Relaxed surfaces of ThMn2SiGa (I4mm)

Miller indices refer to the conventional cell with roughly a = 4.1 Å, c = 10.8 Å. A slab's termination, or an adsorbate's site, needn't be the most stable one. Unless it was free, the lattice is the bulk crystal's, which may come from another functional.

A (001) slab (4 Ga, 8 Mn, 4 Si and 4 Th atoms), relaxed in r2SCAN with the first 10 atoms held:
20
Lattice="4.1442 0 0 0 4.1442 0 0 0 35.858" pbc="T T F"
Th 0 0 13.185
Si 2.072 2.072 14.429
Mn 2.072 0 15.796
Mn 0 2.072 15.796
Ga 0 0 17.299
Th 2.072 2.072 18.559
Si 0 0 19.812
Mn 2.072 0 21.236
Mn 0 2.072 21.236
Ga 2.072 2.072 22.696
Th 2.072 2.072 8.14
Si 0 0 8.983
Mn 2.072 0 10.489
Mn 0 2.072 10.489
Ga 2.072 2.072 11.934
Th 0 0 23.915
Si 2.072 2.072 25.181
Mn 2.072 0 26.523
Mn 0 2.072 26.524
Ga 0 0 28.077

A (001) slab (4 Ga, 8 Mn, 4 Si and 4 Th atoms, net moment 0.6 μB), relaxed in r2SCAN with the first 10 atoms held:
20
Lattice="4.1442 0 0 0 4.1442 0 0 0 35.8798" pbc="T T F"
Th 2.072 2.072 13.184
Si 0 0 14.437
Mn 2.072 0 15.861
Mn 0 2.072 15.861
Ga 2.072 2.072 17.321
Th 0 0 18.559
Si 2.072 2.072 19.803
Mn 2.072 0 21.171
Mn 0 2.072 21.171
Ga 0 0 22.674
Th 0 0 8.104
Si 2.072 2.072 8.951
Mn 0 2.072 10.405
Mn 2.072 0 10.463
Ga 0 0 11.913
Th 2.072 2.072 23.943
Si 0 0 25.185
Mn 2.072 0 26.612
Mn 0 2.072 26.612
Ga 2.072 2.072 28.215

A (103) slab (16 Ga, 32 Mn, 16 Si and 16 Th atoms), relaxed in r2SCAN with the first 40 atoms held:
80
Lattice="4.1442 0 0 0 32.8699 0 0 0 25.1554" pbc="T T F"
Mn 2.072 14.986 10.52
Mn 2.072 31.421 10.52
Mn 0 6.811 10.569
Mn 0 23.245 10.569
Si 0 4.312 10.847
Si 2.072 12.524 10.841
Si 0 20.747 10.847
Si 2.072 28.959 10.841
Th 2.072 1.925 11.255
Th 0 10.142 11.255
Th 2.072 18.36 11.255
Th 0 26.577 11.255
Ga 2.072 7.765 11.674
Ga 0 15.969 11.657
Ga 2.072 24.2 11.674
Ga 0 32.403 11.657
Mn 2.072 5.243 11.925
Mn 0 13.418 11.876
Mn 2.072 21.678 11.925
Mn 0 29.853 11.876
Mn 2.072 11.851 13.231
Mn 2.072 28.286 13.231
Mn 0 3.676 13.28
Mn 0 20.11 13.28
Si 0 1.177 13.558
Si 2.072 9.389 13.552
Si 0 17.612 13.558
Si 2.072 25.824 13.552
Th 0 7.007 13.965
Th 2.072 15.225 13.965
Th 0 23.442 13.965
Th 2.072 31.66 13.965
Ga 2.072 4.63 14.384
Ga 0 12.834 14.368
Ga 2.072 21.065 14.384
Ga 0 29.268 14.368
Mn 2.072 2.108 14.635
Mn 0 10.283 14.586
Mn 2.072 18.543 14.635
Mn 0 26.718 14.586
Mn 2.072 1.507 7.986
Mn 0 9.75 8.001
Mn 2.072 17.942 7.986
Mn 0 26.185 8.001
Si 0 7.262 8.127
Si 2.072 15.452 8.071
Si 0 23.697 8.127
Si 2.072 31.887 8.071
Th 2.072 5.107 8.701
Th 0 13.313 8.652
Th 2.072 21.542 8.701
Th 0 29.748 8.652
Ga 0 2.753 8.814
Ga 2.072 10.987 8.807
Ga 0 19.188 8.814
Ga 2.072 27.422 8.807
Mn 0 0.09 9.103
Mn 2.072 8.358 9.139
Mn 0 16.525 9.103
Mn 2.072 24.793 9.139
Mn 2.072 8.713 16.018
Mn 2.072 25.148 16.018
Mn 0 0.544 16.057
Mn 0 16.979 16.057
Si 0 14.395 16.345
Si 0 30.83 16.345
Si 2.072 6.165 16.381
Si 2.072 22.6 16.381
Th 2.072 12.058 16.512
Th 2.072 28.493 16.512
Th 0 3.851 16.557
Th 0 20.286 16.557
Mn 0 7.313 17.131
Mn 0 23.747 17.131
Ga 2.072 1.641 17.209
Ga 0 9.845 17.161
Mn 2.072 15.533 17.18
Ga 2.072 18.076 17.209
Ga 0 26.28 17.161
Mn 2.072 31.968 17.18

A (112) slab (20 Ga, 40 Mn, 20 Si and 20 Th atoms), relaxed in r2SCAN with the first 28 atoms held:
100
Lattice="5.8608 0 0 0 24.4855 0 0 0 27.114" pbc="T T F"
Si 2.93 1.062 11.582
Si 2.93 7.191 11.586
Si 2.93 13.305 11.582
Si 2.93 19.434 11.586
Ga 0 3.582 12.956
Ga 0 9.723 12.966
Ga 0 15.825 12.956
Ga 0 21.966 12.966
Mn 1.465 1.562 13.523
Mn 4.396 1.562 13.523
Mn 1.465 13.804 13.523
Mn 4.396 13.804 13.523
Th 2.93 4.688 13.559
Mn 1.465 7.74 13.554
Mn 4.396 7.74 13.554
Th 2.93 10.81 13.559
Th 2.93 16.931 13.559
Mn 1.465 19.983 13.554
Mn 4.396 19.983 13.554
Th 2.93 23.052 13.559
Si 0 5.788 14.158
Si 0 11.902 14.154
Si 0 18.031 14.158
Si 0 24.145 14.154
Ga 2.93 2.18 15.528
Ga 2.93 8.32 15.539
Ga 2.93 14.422 15.528
Ga 2.93 20.563 15.539
Ga 0 0.195 7.749
Ga 0 12.438 7.749
Ga 0 6.301 7.831
Ga 0 18.544 7.831
Mn 1.511 4.346 8.376
Mn 4.35 4.346 8.376
Mn 1.481 10.5 8.412
Mn 4.38 10.5 8.412
Mn 1.511 16.588 8.376
Mn 4.35 16.588 8.376
Mn 1.481 22.742 8.412
Mn 4.38 22.742 8.412
Th 2.93 1.257 8.461
Th 2.93 13.5 8.461
Th 2.93 7.384 8.552
Th 2.93 19.627 8.552
Si 0 2.394 8.845
Si 0 14.637 8.845
Si 0 8.506 8.928
Si 0 20.748 8.928
Ga 2.93 4.971 10.427
Ga 2.93 11.107 10.422
Ga 2.93 17.214 10.427
Ga 2.93 23.35 10.422
Mn 1.44 2.948 10.899
Mn 4.421 2.948 10.899
Mn 1.44 15.191 10.899
Mn 4.421 15.191 10.899
Mn 1.434 9.126 10.95
Mn 4.427 9.126 10.95
Th 0 12.228 11.024
Mn 1.434 21.369 10.95
Mn 4.427 21.369 10.95
Th 0 24.471 11.024
Th 0 6.107 11.059
Th 0 18.35 11.059
Mn 1.42 0.185 16.147
Mn 4.441 0.185 16.147
Th 0 3.297 16.074
Th 0 9.399 16.108
Mn 1.42 12.428 16.147
Mn 4.441 12.428 16.147
Th 0 15.54 16.074
Th 0 21.642 16.108
Mn 1.428 6.361 16.183
Mn 4.433 6.361 16.183
Mn 1.428 18.604 16.183
Mn 4.433 18.604 16.183
Si 2.93 4.405 16.67
Si 2.93 10.516 16.685
Si 2.93 16.648 16.67
Si 2.93 22.759 16.685
Ga 0 0.849 18.278
Ga 0 6.983 18.329
Ga 0 13.091 18.278
Ga 0 19.226 18.329
Th 2.93 2.018 18.584
Th 2.93 14.261 18.584
Mn 1.528 4.975 18.693
Mn 4.333 4.975 18.693
Th 2.93 8.128 18.678
Mn 1.505 11.045 18.653
Mn 4.356 11.045 18.653
Mn 1.528 17.218 18.693
Mn 4.333 17.218 18.693
Th 2.93 20.371 18.678
Mn 1.505 23.288 18.653
Mn 4.356 23.288 18.653
Si 0 3.108 19.176
Si 0 15.351 19.176
Si 0 9.213 19.271
Si 0 21.456 19.271

A (110) slab (16 Ga, 32 Mn, 16 Si and 16 Th atoms), relaxed in r2SCAN with the first 32 atoms held:
80
Lattice="5.8608 0 0 0 21.4975 0 0 0 27.3416" pbc="T T F"
Si 0 1.21 12.206
Ga 2.93 4.08 12.206
Th 0 5.34 12.206
Si 2.93 6.593 12.206
Ga 0 9.477 12.206
Th 2.93 10.714 12.206
Si 0 11.959 12.206
Ga 2.93 14.829 12.206
Th 0 16.089 12.206
Si 2.93 17.342 12.206
Ga 0 20.225 12.206
Th 2.93 21.463 12.206
Mn 1.465 2.577 13.671
Mn 4.396 2.577 13.671
Mn 1.465 8.017 13.671
Mn 4.396 8.017 13.671
Mn 1.465 13.326 13.671
Mn 4.396 13.326 13.671
Mn 1.465 18.765 13.671
Mn 4.396 18.765 13.671
Si 2.93 1.21 15.136
Ga 0 4.08 15.136
Th 2.93 5.34 15.136
Si 0 6.593 15.136
Ga 2.93 9.477 15.136
Th 0 10.714 15.136
Si 2.93 11.959 15.136
Ga 0 14.829 15.136
Th 2.93 16.089 15.136
Si 0 17.342 15.136
Ga 2.93 20.225 15.136
Th 0 21.463 15.136
Mn 1.487 7.848 7.898
Mn 4.389 7.856 7.898
Mn 1.469 13.376 7.853
Mn 4.396 13.373 7.853
Mn 1.458 18.81 7.949
Mn 4.409 18.812 7.949
Ga 2.932 9.501 9.136
Ga 2.931 20.503 9.083
Si 0.002 6.362 9.231
Si 2.931 11.926 9.239
Ga 0.001 14.9 9.234
Th 0.001 0.186 9.346
Si 2.931 1.398 9.322
Th 0.001 10.689 9.332
Si 0.001 17.337 9.324
Ga 0.002 3.937 9.356
Th 2.933 5.165 9.406
Th 2.931 16.092 9.394
Mn 1.453 7.979 10.685
Mn 4.407 7.978 10.684
Mn 1.456 13.326 10.729
Mn 4.405 13.326 10.729
Mn 1.513 18.844 10.696
Mn 4.347 18.844 10.696
Mn 1.459 2.574 10.803
Mn 4.403 2.574 10.802
Mn 1.439 8.057 16.597
Mn 4.422 8.057 16.597
Mn 1.506 18.725 16.623
Mn 4.355 18.725 16.623
Mn 1.485 2.591 16.687
Mn 4.375 2.591 16.688
Mn 1.465 13.326 16.678
Mn 4.395 13.326 16.678
Th 0.001 5.501 17.945
Si 2.931 6.728 17.949
Th 2.93 10.721 17.937
Th 0 16.154 17.885
Si 0 11.894 18.042
Si 2.931 17.248 17.989
Th 2.931 21.319 17.978
Ga 0 9.475 18.088
Ga 2.93 14.842 18.071
Ga 0 20.038 18.105
Si 0.001 0.973 18.173
Ga 2.931 4.327 18.224
Mn 1.477 2.593 19.329
Mn 4.389 2.594 19.33
